Relaxed surfaces of CsITe7Zr12Si12Se5 (Amm2)

Miller indices refer to the conventional cell with roughly a = 5.1 Å, b = 5.1 Å, c = 127.6 Å. A slab's termination, or an adsorbate's site, needn't be the most stable one. Unless it was free, the lattice is the bulk crystal's, which may come from another functional.

A (001) slab (2 Cs, 2 I, 10 Se, 24 Si, 14 Te and 24 Zr atoms), relaxed in r2SCAN+rVV10 with the first 64 atoms held:
76
Lattice="5.1686 0 0 0 5.1696 0 0 0 76.5393" pbc="T T F"
Te 0 0 15.393
Te 2.584 2.585 15.394
Zr 2.584 0 16.788
Zr 0 2.585 16.788
Si 1.292 1.292 18.92
Si 3.877 1.292 18.92
Si 1.292 3.877 18.92
Si 3.877 3.877 18.92
Zr 0 0 21.058
Zr 2.584 2.585 21.058
Te 2.584 0 22.424
Te 0 2.585 22.424
Te 0 0 25.423
Te 2.584 2.585 25.423
Zr 2.584 0 26.8
Zr 0 2.585 26.8
Si 1.292 1.292 28.924
Si 3.876 1.292 28.924
Si 1.292 3.877 28.924
Si 3.876 3.877 28.924
Zr 0 0 31.081
Zr 2.584 2.585 31.081
Se 2.584 0 32.072
Se 0 2.585 32.072
Se 0 0 34.146
Se 2.584 2.585 34.146
Zr 2.584 0 35.145
Zr 0 2.585 35.145
Si 1.292 1.292 37.291
Si 3.876 1.292 37.291
Si 1.292 3.877 37.291
Si 3.876 3.877 37.291
Zr 0 0 39.437
Zr 2.584 2.585 39.437
Se 2.584 0 40.435
Se 0 2.585 40.435
Se 0 0 42.513
Se 2.584 2.585 42.513
Zr 2.584 0 43.513
Zr 0 2.585 43.513
Si 1.292 1.292 45.662
Si 3.876 1.292 45.662
Si 1.292 3.877 45.662
Si 3.876 3.877 45.662
Zr 0 0 47.808
Zr 2.584 2.585 47.808
Se 2.584 0 48.825
Se 0 2.585 48.825
Te 0 0 51.365
Te 2.584 2.585 51.365
Zr 2.584 0 52.717
Zr 0 2.585 52.716
Si 1.292 1.292 54.846
Si 3.877 1.292 54.846
Si 1.292 3.877 54.846
Si 3.877 3.877 54.846
Zr 0 0 56.978
Zr 2.584 2.585 56.978
Te 2.584 0 58.344
Te 0 2.585 58.344
Te 0 0 61.32
Te 2.584 2.585 61.32
Zr 2.584 0 62.684
Zr 0 2.585 62.684
Cs 2.584 0 8.187
I 0 2.585 8.321
I 2.584 0 11.989
Cs 0 2.585 12.141
Si 1.292 1.292 64.822
Si 3.876 1.292 64.822
Si 1.292 3.877 64.822
Si 3.876 3.877 64.822
Zr 0 0 66.955
Zr 2.584 2.585 66.955
Te 2.584 0 68.357
Te 0 2.585 68.357

A (108) slab (6 Cs, 6 I, 30 Se, 72 Si, 42 Te and 72 Zr atoms), relaxed in r2SCAN+rVV10 with the first 91 atoms held:
228
Lattice="5.1696 0 0 2.5848 66.6863 0 0 0 31.1767" pbc="T T F"
Zr 2.585 8.757 12.538
Te 5.17 51.042 12.736
Te 5.17 10.056 12.962
Si 1.293 6.325 13.104
Si 3.877 6.325 13.104
Te 5.17 2.572 13.24
Zr 5.17 19.088 13.189
Zr 2.585 52.339 13.159
Zr 2.585 27.833 13.323
Se 2.585 20.03 13.496
Zr 5.17 36.593 13.461
I 2.585 61.767 13.515
Se 5.17 28.783 13.632
Zr 2.585 3.897 13.672
Si 1.292 16.637 13.749
Si 3.877 16.637 13.749
Se 2.585 37.56 13.776
Zr 2.585 46.113 13.847
Te 2.585 12.908 13.892
Si 1.292 25.392 13.886
Si 3.877 25.392 13.886
Si 3.877 34.152 14.024
Si 6.462 34.152 14.024
Se 5.17 22.002 14.139
Zr 5.17 14.217 14.319
Se 2.585 30.758 14.276
Te 5.17 47.411 14.27
Zr 2.585 22.952 14.449
Si 3.877 43.685 14.414
Si 6.462 43.685 14.414
Zr 5.17 56.399 14.483
Zr 5.17 31.708 14.586
Te 5.17 39.975 14.564
Cs 2.585 65.374 14.691
Te 2.585 57.725 14.915
Zr 5.17 7.956 14.995
Zr 2.585 41.26 14.983
Si 3.877 53.971 15.05
Si 6.462 53.971 15.05
Te 2.585 50.241 15.193
Te 2.585 9.255 15.419
Si 1.293 5.523 15.562
Si 3.877 5.523 15.562
Zr 2.585 18.287 15.646
Zr 5.17 51.538 15.616
Te 2.585 1.77 15.696
Zr 5.17 27.032 15.779
Zr 2.585 35.792 15.918
Cs 5.17 60.806 15.92
Se 5.17 19.229 15.953
Zr 5.17 3.095 16.129
Se 2.585 27.981 16.089
Si 1.292 15.836 16.206
Si 3.877 15.836 16.206
Se 5.17 36.759 16.233
Te 5.17 12.107 16.349
Si 1.292 24.591 16.343
Si 3.877 24.591 16.343
Zr 5.17 45.312 16.304
Si 1.292 33.351 16.481
Si 3.877 33.351 16.481
Se 2.585 21.201 16.596
Se 5.17 29.957 16.733
Te 2.585 46.61 16.727
Zr 2.585 13.416 16.776
Zr 5.17 22.15 16.906
Si 3.877 42.883 16.871
Si 6.462 42.883 16.871
Zr 2.585 55.598 16.94
Zr 2.585 30.907 17.043
Te 2.585 39.174 17.021
I 5.17 64.413 17.096
Zr 5.17 40.459 17.44
Te 5.17 56.923 17.372
Zr 2.585 7.155 17.452
Si 3.877 53.169 17.508
Si 6.462 53.169 17.508
Te 5.17 49.44 17.65
Te 5.17 8.454 17.876
Si 1.293 4.722 18.018
Si 3.877 4.722 18.018
Zr 5.17 17.486 18.103
Zr 2.585 50.737 18.073
Te 5.17 0.969 18.154
Zr 2.585 26.231 18.236
Se 2.585 18.428 18.41
Zr 5.17 34.991 18.375
I 2.585 60.165 18.429
Se 5.17 27.18 18.546
Se 2.585 35.958 18.69
Zr 2.585 44.51 18.761
Te 5.17 4.585 8.117
Si 1.264 7.944 8.408
Si 3.906 7.944 8.408
Se 2.585 21.604 8.36
I 2.585 63.62 8.352
Se 5.17 30.252 8.489
Zr 5.17 20.773 8.592
Se 2.585 38.755 8.586
Te 5.17 48.526 8.62
Zr 2.585 29.416 8.725
Zr 2.585 5.666 8.803
Te 2.585 14.789 8.775
Si 1.277 18.34 8.943
Si 3.893 18.34 8.943
Zr 5.17 38.067 8.894
Se 5.17 23.652 9.102
Si 1.291 26.98 9.052
Si 3.878 26.98 9.052
Zr 2.585 47.53 9.134
Se 2.585 32.331 9.246
Si 3.878 35.641 9.2
Si 6.461 35.641 9.2
Te 2.585 58.809 9.262
Zr 5.17 15.929 9.407
Te 5.17 41.647 9.376
Cs 5.17 0.332 9.495
Te 2.585 10.395 9.603
Zr 2.585 24.502 9.586
Si 3.887 45.189 9.608
Si 6.452 45.189 9.608
Zr 5.17 33.192 9.732
Zr 5.17 57.828 9.808
Zr 2.585 42.816 10.07
Te 2.585 52.009 10.112
Zr 5.17 9.468 10.192
Si 3.867 55.489 10.263
Si 6.473 55.489 10.263
Te 2.585 3.399 10.686
Si 1.29 7.112 10.738
Si 3.88 7.112 10.738
Zr 5.17 53.12 10.744
Cs 5.17 62.507 10.732
Zr 2.585 19.976 10.792
Zr 5.17 28.661 10.919
Zr 2.585 37.348 11.065
Zr 5.17 4.697 11.17
Se 5.17 20.935 11.158
Si 1.28 17.481 11.288
Si 3.889 17.481 11.288
Se 2.585 29.634 11.283
Te 5.17 13.718 11.354
Si 1.301 26.195 11.413
Si 3.868 26.195 11.413
Se 5.17 38.397 11.424
Zr 5.17 46.899 11.363
Si 3.89 34.909 11.571
Si 6.449 34.909 11.571
Se 2.585 22.811 11.67
Zr 2.585 15.031 11.787
Se 5.17 31.52 11.814
Te 2.585 48.308 11.795
Zr 5.17 23.74 11.969
Si 3.857 44.461 11.961
Si 6.482 44.461 11.961
Zr 2.585 57.199 12.009
I 5.17 66.165 12.04
Zr 2.585 32.463 12.116
Te 2.585 40.742 12.054
Zr 5.17 42.03 12.467
Te 5.17 58.66 12.454
Si 3.9 54.767 12.617
Si 6.439 54.767 12.617
Zr 2.585 2.295 18.574
Si 1.311 15.068 18.665
Si 3.858 15.068 18.665
Si 1.282 23.788 18.812
Si 3.887 23.788 18.812
Te 2.585 11.269 18.863
Se 5.17 20.342 18.94
Si 1.302 32.521 18.93
Si 3.868 32.521 18.93
Se 2.585 29.07 19.067
Te 5.17 45.791 19.229
Zr 5.17 12.673 19.269
Zr 2.585 21.32 19.307
Si 3.892 42.061 19.316
Si 6.447 42.061 19.316
Zr 5.17 30.05 19.437
Te 5.17 38.256 19.444
Zr 5.17 54.815 19.435
Zr 5.17 6.356 19.911
Zr 2.585 39.603 19.9
Si 3.859 52.373 19.942
Si 6.48 52.373 19.942
Te 2.585 56.13 19.855
Cs 2.585 63.735 19.875
Te 2.585 48.52 20.108
Si 1.29 3.943 20.391
Si 3.88 3.943 20.391
Te 2.585 7.708 20.469
Zr 2.585 16.832 20.51
Zr 5.17 49.931 20.55
Zr 5.17 25.493 20.631
Zr 2.585 34.181 20.714
Zr 5.17 1.627 20.863
Si 1.274 14.419 21.046
Si 3.895 14.419 21.046
Se 5.17 17.68 20.979
Cs 5.17 59.234 20.99
Se 2.585 26.359 21.112
Si 1.295 23.012 21.172
Si 3.875 23.012 21.172
Se 5.17 35.047 21.152
Zr 5.17 43.672 21.19
Te 2.585 0.54 21.267
Si 1.292 31.725 21.294
Si 3.878 31.725 21.294
Zr 2.585 12.093 21.519
Zr 5.17 20.578 21.501
Zr 2.585 29.288 21.624
Se 2.585 19.738 21.742
Si 3.878 41.281 21.674
Si 6.462 41.281 21.674
Te 2.585 44.78 21.82
Zr 2.585 53.991 21.822
Se 5.17 28.453 21.864
Te 5.17 11.087 22.042
Zr 5.17 38.933 22.136
Zr 2.585 5.494 22.164
I 5.17 62.608 22.245
Si 3.874 51.628 22.297
Si 6.465 51.628 22.297
Te 5.17 55.157 22.438
Te 2.585 37.816 22.509
Zr 2.585 49.284 22.771
Te 5.17 6.014 23.165
Te 5.17 48.29 23.288

A (019) slab (6 Cs, 6 I, 30 Se, 72 Si, 42 Te and 72 Zr atoms), relaxed in r2SCAN+rVV10 with the first 109 atoms held:
228
Lattice="5.1686 0 0 0 67.5338 0 0 0 32.1386" pbc="T T F"
Si 1.292 41.619 12.569
Si 3.876 41.619 12.569
Zr 2.584 52.803 12.595
Se 2.584 45.017 12.699
Zr 0 14.664 12.823
Se 0 29.455 12.902
Si 1.292 32.87 13.025
Si 3.876 32.87 13.025
Zr 0 44.079 13.043
Zr 2.584 59.085 13.043
Se 0 36.271 13.154
Zr 0 20.911 13.284
I 0 5.254 13.522
Zr 2.584 35.333 13.498
Te 0 57.802 13.514
Si 1.292 61.537 13.52
Si 3.877 61.537 13.52
Te 0 65.293 13.519
Te 2.584 19.629 13.754
Si 1.292 23.358 13.762
Si 3.877 23.358 13.762
Te 2.584 27.071 13.777
Zr 2.584 63.984 13.999
Zr 0 48.784 14.069
Zr 0 25.802 14.242
Zr 2.584 10.654 14.294
Se 2.584 47.854 14.411
Zr 2.584 40.05 14.521
Si 1.292 51.255 14.54
Si 3.876 51.255 14.54
Te 2.584 54.986 14.547
Cs 0 1.693 14.829
Te 0 9.346 14.774
Si 1.293 13.102 14.773
Si 3.876 13.102 14.773
Te 0 16.834 14.779
Se 0 39.112 14.865
Zr 0 31.301 14.978
Si 1.292 42.51 14.995
Si 3.876 42.51 14.995
Zr 0 53.694 15.021
Se 0 45.907 15.125
Zr 2.584 15.554 15.249
Se 2.584 30.345 15.328
Si 1.292 33.761 15.452
Si 3.876 33.761 15.452
Zr 2.584 44.97 15.469
Zr 0 59.975 15.47
Se 2.584 37.162 15.581
Zr 2.584 21.801 15.71
Cs 2.584 6.302 15.891
Zr 0 36.223 15.925
Te 2.584 58.693 15.94
Si 1.292 62.427 15.947
Si 3.877 62.427 15.947
Te 2.584 66.182 15.946
Te 0 20.519 16.181
Si 1.292 24.248 16.189
Si 3.877 24.248 16.189
Te 0 27.961 16.203
Zr 0 64.874 16.426
Zr 2.584 49.675 16.496
Zr 0 11.545 16.72
Zr 2.584 26.692 16.669
Se 0 48.744 16.837
Zr 0 40.94 16.948
Si 1.292 52.145 16.966
Si 3.876 52.145 16.966
Te 0 55.877 16.974
I 2.584 2.741 17.197
Te 2.584 10.236 17.201
Si 1.293 13.992 17.199
Si 3.876 13.992 17.199
Te 2.584 17.725 17.206
Se 2.584 40.003 17.292
Zr 2.584 32.191 17.405
Si 1.292 43.4 17.422
Si 3.876 43.4 17.422
Zr 2.584 54.584 17.448
Se 2.584 46.797 17.552
Zr 0 16.444 17.676
Se 0 31.236 17.755
Si 1.292 34.651 17.879
Si 3.876 34.651 17.879
Zr 0 45.86 17.896
Zr 2.584 60.866 17.896
Se 0 38.052 18.007
Zr 0 22.691 18.137
I 0 7.035 18.375
Zr 2.584 37.114 18.352
Te 0 59.583 18.367
Si 1.292 63.317 18.374
Si 3.877 63.317 18.374
Te 0 67.074 18.372
Te 2.584 21.41 18.607
Si 1.292 25.139 18.616
Si 3.877 25.139 18.616
Te 2.584 28.852 18.63
Zr 0 50.565 18.923
Zr 2.584 65.764 18.852
Zr 2.584 12.435 19.147
Zr 0 27.583 19.095
Se 2.584 49.635 19.264
Zr 2.584 41.83 19.374
Si 1.292 53.035 19.393
Si 3.876 53.035 19.393
Te 0 11.127 19.627
Si 1.293 14.883 19.626
Si 3.876 14.883 19.626
Te 0 56.443 7.925
I 0 3.252 8.41
Zr 2.584 57.454 8.406
Te 0 63.33 8.513
Si 1.293 59.814 8.79
Si 3.875 59.814 8.79
Te 0 8.039 9.17
Zr 2.584 62.194 9.175
Se 2.584 46.103 9.344
Zr 0 46.947 9.544
Te 2.584 52.933 9.523
Zr 2.584 9.043 9.677
Cs 0 67.418 9.669
Te 0 14.865 9.79
Se 0 37.454 9.785
Si 1.283 49.393 9.802
Si 3.885 49.393 9.802
Si 1.286 11.399 10.048
Si 3.883 11.399 10.048
Zr 2.584 38.297 9.994
Se 2.584 28.981 10.12
Si 1.292 40.748 10.235
Si 3.876 40.748 10.235
Se 0 44.079 10.165
Zr 0 51.831 10.187
Zr 2.584 13.779 10.442
Zr 0 29.683 10.383
Te 0 19.17 10.618
Se 2.584 35.4 10.619
Zr 0 58.183 10.601
Si 1.294 32.102 10.662
Si 3.875 32.102 10.662
Zr 2.584 43.245 10.68
Cs 2.584 4.421 10.767
Zr 2.584 20.209 11.041
Te 0 26.081 11.112
Zr 0 34.549 11.13
Te 2.584 56.785 11.095
Si 1.31 60.647 11.116
Si 3.859 60.647 11.116
Te 2.584 64.4 11.062
Si 1.281 22.557 11.43
Si 3.888 22.557 11.43
Zr 0 63.11 11.533
Zr 2.584 47.819 11.709
Zr 2.584 24.951 11.84
Zr 0 9.758 11.852
Se 0 46.865 12.113
Si 1.279 50.329 12.117
Si 3.889 50.329 12.117
Te 0 54.054 12.065
I 2.584 0.816 12.197
Zr 0 39.127 12.155
Te 2.584 15.97 12.322
Te 2.584 8.315 12.353
Si 1.313 12.212 12.375
Si 3.856 12.212 12.375
Zr 2.584 30.442 12.584
Se 2.584 38.161 12.558
Te 2.584 56.843 19.442
Te 0 18.708 19.637
Se 0 40.894 19.727
Cs 0 3.502 19.949
Zr 0 33.063 19.853
Si 1.282 44.294 19.861
Si 3.887 44.294 19.861
Se 0 47.743 19.862
Zr 0 55.45 19.909
Zr 2.584 17.336 20.131
Se 2.584 32.115 20.207
Si 1.301 35.563 20.299
Si 3.867 35.563 20.299
Se 2.584 39.022 20.308
Zr 2.584 46.779 20.265
Zr 0 61.728 20.286
Zr 2.584 23.587 20.63
Zr 0 38.055 20.714
Si 1.305 64.12 20.7
Si 3.864 64.12 20.7
Cs 2.584 8.069 20.891
Si 1.281 26.063 21.033
Si 3.887 26.063 21.033
Te 0 29.865 21.012
Te 2.584 60.636 20.955
Te 0 22.313 21.103
Zr 0 66.459 21.079
Zr 2.584 51.329 21.295
Zr 0 13.317 21.537
Zr 2.584 28.547 21.522
Te 2.584 67.5 21.513
Zr 0 42.659 21.745
Si 1.276 53.761 21.748
Si 3.892 53.761 21.748
Se 0 50.488 21.798
Si 1.29 15.703 21.954
Si 3.878 15.703 21.954
Zr 2.584 56.115 22.125
Te 2.584 12.175 22.181
Zr 2.584 33.974 22.152
Si 1.294 45.158 22.191
Si 3.875 45.158 22.191
I 2.584 4.746 22.269
Zr 0 18.062 22.336
Se 2.584 41.808 22.254
Zr 0 47.606 22.428
Se 0 33.123 22.626
Si 1.291 36.449 22.631
Si 3.877 36.449 22.631
Se 2.584 48.454 22.637
Te 0 57.117 22.625
Te 2.584 19.083 22.803
Zr 2.584 38.898 22.871
Zr 0 24.545 22.973
Se 0 39.738 23.083
Si 1.286 26.949 23.36
Si 3.883 26.949 23.36
Te 2.584 23.467 23.649
Zr 0 29.316 23.732
Te 2.584 30.45 24.052

A (1 1 11) slab (6 Cs, 6 I, 30 Se, 72 Si, 42 Te and 72 Zr atoms), relaxed in r2SCAN+rVV10 with the first 98 atoms held:
228
Lattice="7.3102 0 0 1.8236 66.5114 0 0 0 28.9328" pbc="T T F"
Te 3.657 63.214 12.127
Te 7.312 63.213 12.127
Zr 1.831 21.83 12.426
Zr 5.487 21.83 12.426
Te 3.66 3.956 12.51
Te 7.315 3.956 12.51
Te 1.831 34.306 12.547
Te 5.486 34.305 12.547
Te 3.657 52.152 12.454
Te 7.312 52.152 12.454
Si 1.831 28.316 12.565
Si 5.486 28.316 12.565
Si 3.66 10.705 12.732
Si 7.315 10.705 12.732
I 5.484 59.411 12.838
Zr 3.659 17.187 12.87
Zr 7.314 17.187 12.87
Te 3.658 41.51 12.914
Te 7.313 41.51 12.914
Cs 1.829 59.571 12.889
Si 3.657 48.238 13.13
Si 7.313 48.238 13.129
Si 0.005 0.064 13.193
Si 3.661 0.064 13.193
Zr 1.832 12.761 13.384
Zr 5.487 12.761 13.384
Se 1.831 24.763 13.355
Se 5.487 24.763 13.355
Si 1.832 19.232 13.519
Si 5.487 19.232 13.519
Se 3.659 31.332 13.521
Se 7.314 31.332 13.521
Si 3.658 37.623 13.599
Si 7.313 37.623 13.599
Zr 1.833 2.101 13.839
Zr 5.488 2.101 13.839
Zr 3.66 8.128 13.832
Zr 7.315 8.128 13.832
Zr 1.83 50.271 13.775
Zr 5.485 50.271 13.774
Zr 1.831 39.656 14.243
Zr 5.486 39.656 14.243
Zr 3.658 45.648 14.226
Zr 7.313 45.648 14.226
Se 1.832 15.682 14.311
Se 5.487 15.682 14.311
Si 3.659 27.764 14.307
Si 7.314 27.764 14.307
Zr 1.829 63.99 14.29
Zr 5.484 63.99 14.29
Si 1.833 10.152 14.474
Si 5.488 10.152 14.474
Se 3.659 22.23 14.469
Se 7.314 22.23 14.469
Zr 3.659 35.041 14.697
Zr 7.314 35.041 14.697
Si 1.831 47.685 14.872
Si 5.485 47.685 14.872
Si 3.657 66.023 14.935
Si 7.312 66.023 14.934
Zr 1.831 29.81 14.956
Zr 5.487 29.81 14.956
Te 1.833 6.263 15.158
Te 5.488 6.263 15.158
Cs 1.83 54.69 15.176
I 5.485 54.85 15.226
Si 3.66 18.68 15.261
Si 7.315 18.68 15.261
Si 1.831 37.071 15.341
Si 5.486 37.071 15.341
Se 3.66 13.153 15.426
Se 7.315 13.153 15.426
Zr 3.659 25.163 15.4
Zr 7.314 25.163 15.4
Te 1.831 43.795 15.556
Te 5.486 43.795 15.556
Te 3.657 62.109 15.611
Te 7.312 62.11 15.611
Zr 1.832 20.726 15.91
Zr 5.487 20.726 15.91
Te 3.658 51.048 15.938
Te 7.313 51.047 15.938
Te 3.661 2.851 15.994
Te 7.316 2.851 15.994
Si 1.832 27.212 16.049
Si 5.487 27.212 16.049
Te 1.831 33.201 16.031
Te 5.487 33.201 16.031
Si 3.66 9.6 16.216
Si 7.316 9.6 16.216
I 1.83 58.306 16.322
Zr 3.66 16.082 16.354
Zr 7.315 16.082 16.354
Te 3.659 40.405 16.398
Te 7.314 40.405 16.398
Cs 5.485 58.466 16.373
Si 3.659 47.133 16.613
Si 7.313 47.133 16.615
Te 5.495 9.013 8.062
Te 3.665 4.576 8.648
Te 7.296 64.732 8.612
Te 7.314 42.012 8.967
Si 3.683 12.098 9.435
Si 7.291 12.1 9.438
Si 3.706 1.109 9.919
Si 7.278 1.166 9.857
Se 7.314 32.04 9.971
Zr 1.832 14.045 10.216
Zr 5.487 14.055 10.231
Si 3.658 38.66 10.2
Zr 3.757 9.422 10.255
Zr 7.218 9.422 10.262
Si 7.313 38.586 10.29
Zr 1.936 3.131 10.391
Zr 5.389 3.153 10.383
Se 1.832 16.769 10.768
Se 5.487 16.774 10.767
Zr 1.733 40.674 10.794
Zr 5.584 40.674 10.794
Zr 5.559 65.091 10.819
Zr 9.067 65.126 10.806
Si 1.833 11.4 10.897
Si 3.659 28.725 10.905
Zr 3.655 46.816 10.949
Zr 7.31 46.81 10.941
Si 5.486 11.413 10.998
Se 7.314 23.348 10.959
Se 3.659 23.365 10.969
Si 7.314 28.64 10.96
Zr 3.659 36.232 11.329
Zr 7.313 36.182 11.328
Si 1.826 0.597 11.394
Te 1.832 7.521 11.444
Si 5.499 0.621 11.493
Si 1.822 48.693 11.503
Si 5.489 48.696 11.498
Te 5.487 7.464 11.622
Zr 1.7 30.784 11.563
Zr 5.617 30.784 11.564
Cs 5.483 55.735 11.563
I 1.829 56.088 11.652
Si 3.659 19.748 11.935
Si 7.315 19.747 11.935
Si 1.839 38.19 11.858
Si 5.477 38.189 11.858
Te 1.83 44.831 11.921
Te 5.481 44.827 11.906
Zr 7.314 26.123 12.031
Zr 3.659 26.172 12.007
Se 3.657 14.35 12.115
Se 7.317 14.351 12.115
Si 5.476 65.476 16.638
Si 1.835 65.495 16.736
Se 1.834 23.605 16.856
Se 5.485 23.605 16.856
Zr 1.833 11.743 17.038
Zr 5.487 11.771 17.004
Si 1.832 18.16 16.971
Si 5.487 18.161 16.971
Se 7.314 30.254 16.971
Se 3.659 30.225 17.064
Si 7.31 36.468 17.051
Si 3.665 36.47 17.175
Zr 1.906 0.967 17.328
Zr 5.414 1 17.323
Zr 3.761 7.101 17.283
Zr 7.212 7.101 17.285
Zr 1.825 49.187 17.278
Zr 5.467 49.162 17.271
Se 1.832 14.591 17.698
Se 5.488 14.6 17.7
Zr 1.759 38.489 17.715
Zr 5.564 38.489 17.735
Zr 3.685 44.5 17.696
Zr 7.331 44.498 17.743
Zr 5.583 62.949 17.733
Zr 9.034 62.962 17.736
Si 1.831 9.075 17.827
Si 5.49 9.127 17.784
Si 7.315 26.58 17.792
Se 3.66 21.139 17.909
Se 7.315 21.134 17.907
Si 3.659 26.625 17.909
Zr 3.659 33.818 18.224
Si 7.271 64.986 18.216
Zr 7.314 33.797 18.257
Si 5.487 46.519 18.281
Si 1.818 46.602 18.297
Si 3.689 64.925 18.272
Zr 1.718 28.714 18.413
Zr 5.6 28.715 18.413
Si 1.779 35.926 18.645
Si 5.537 35.931 18.661
Cs 5.395 53.676 18.747
Si 3.66 17.617 18.779
Si 7.315 17.616 18.78
Zr 3.66 23.881 18.93
Zr 7.315 23.869 18.924
Te 5.48 5.633 19.011
I 1.743 53.542 18.953
Se 3.665 12.21 19.061
Se 7.31 12.21 19.061
Zr 1.833 19.733 19.306
Zr 5.487 19.733 19.305
Te 5.596 42.897 19.311
Si 1.796 26.058 19.389
Si 5.523 26.058 19.389
Te 7.275 61.484 19.45
Te 3.662 1.394 19.518
Zr 3.659 15.04 19.57
Zr 7.316 15.04 19.57
Te 3.676 49.939 19.597
Te 7.212 49.968 19.595
Te 1.836 32.128 19.747
Te 5.482 32.123 19.743
Te 7.35 38.911 19.92
Cs 1.627 57.329 19.939
Te 2.036 43.695 19.951
Si 3.474 46.023 20.045
Si 7.353 46.056 19.967
I 5.283 57.197 19.978
Si 1.833 17.056 20.354
Si 5.487 17.057 20.354
Se 1.833 22.385 20.409
Se 5.486 22.385 20.409
Se 7.314 28.935 20.372
Zr 5.467 47.833 20.531
Zr 1.768 48.055 20.492
